Relaxed surfaces of NbAs (Pmmn)

Miller indices refer to the conventional cell with roughly a = 3.5 Å, b = 3.5 Å, c = 29.0 Å. A slab's termination, or an adsorbate's site, needn't be the most stable one. Unless it was free, the lattice is the bulk crystal's, which may come from another functional.

A (001) slab (12 As and 12 Nb atoms), relaxed in r2SCAN:
24
Lattice="3.4549 0 0 0 3.4905 0 0 0 47.4383" pbc="T T F"
As 2.591 2.618 7.361
Nb 0.864 0.873 8.352
Nb 2.591 2.618 10.151
As 0.864 0.873 11.101
Nb 0.864 2.618 13.039
As 2.591 0.873 14.006
Nb 0.864 0.873 15.979
As 2.591 2.618 16.934
Nb 2.591 0.873 18.898
As 0.864 2.618 19.864
Nb 2.591 2.618 21.828
As 0.864 0.873 22.835
As 2.591 2.618 24.603
Nb 0.864 0.873 25.61
As 2.591 0.873 27.574
Nb 0.864 2.618 28.541
As 0.864 0.873 30.504
Nb 2.591 2.618 31.459
As 0.864 2.618 33.432
Nb 2.591 0.873 34.4
As 2.591 2.618 36.337
Nb 0.864 0.873 37.287
Nb 2.591 2.618 39.086
As 0.864 0.873 40.077

A (001) slab with As4 beyond the crystal's formula (24 As and 20 Nb atoms), relaxed in r2SCAN:
44
Lattice="3.4905 0 0 0 6.9098 0 0 0 45.4984" pbc="T T F"
As 2.618 4.451 6.828
As 0.873 6.167 7.256
As 2.618 0.826 9.071
As 2.618 4.159 9.214
Nb 0.873 5.993 10.099
Nb 0.873 2.447 10.187
As 0.873 0.742 12.121
As 0.873 4.24 12.105
Nb 2.618 2.495 13.082
Nb 2.618 5.947 13.105
As 0.873 2.492 15.045
As 0.873 5.945 15.064
Nb 2.618 0.766 16.016
Nb 2.618 4.216 16.019
As 2.618 2.491 17.987
As 2.618 5.947 17.986
Nb 0.873 0.764 18.952
Nb 0.873 4.219 18.952
As 2.618 0.764 20.896
As 2.618 4.219 20.895
Nb 0.873 2.492 21.825
Nb 0.873 5.946 21.825
Nb 2.618 0.764 23.674
Nb 2.618 4.219 23.673
As 0.873 2.492 24.603
As 0.873 5.947 24.603
Nb 2.618 2.492 26.546
Nb 2.618 5.947 26.546
As 0.873 0.765 27.512
As 0.873 4.219 27.512
Nb 0.873 2.495 29.483
Nb 0.873 5.945 29.48
As 2.618 0.764 30.434
As 2.618 4.221 30.454
Nb 0.873 0.766 32.393
Nb 0.873 4.223 32.417
As 2.618 2.471 33.377
As 2.618 5.969 33.394
Nb 2.618 4.175 35.311
Nb 2.618 0.812 35.4
As 0.873 5.887 36.284
As 0.873 2.554 36.427
As 2.618 0.984 38.243
As 0.873 6.178 38.67
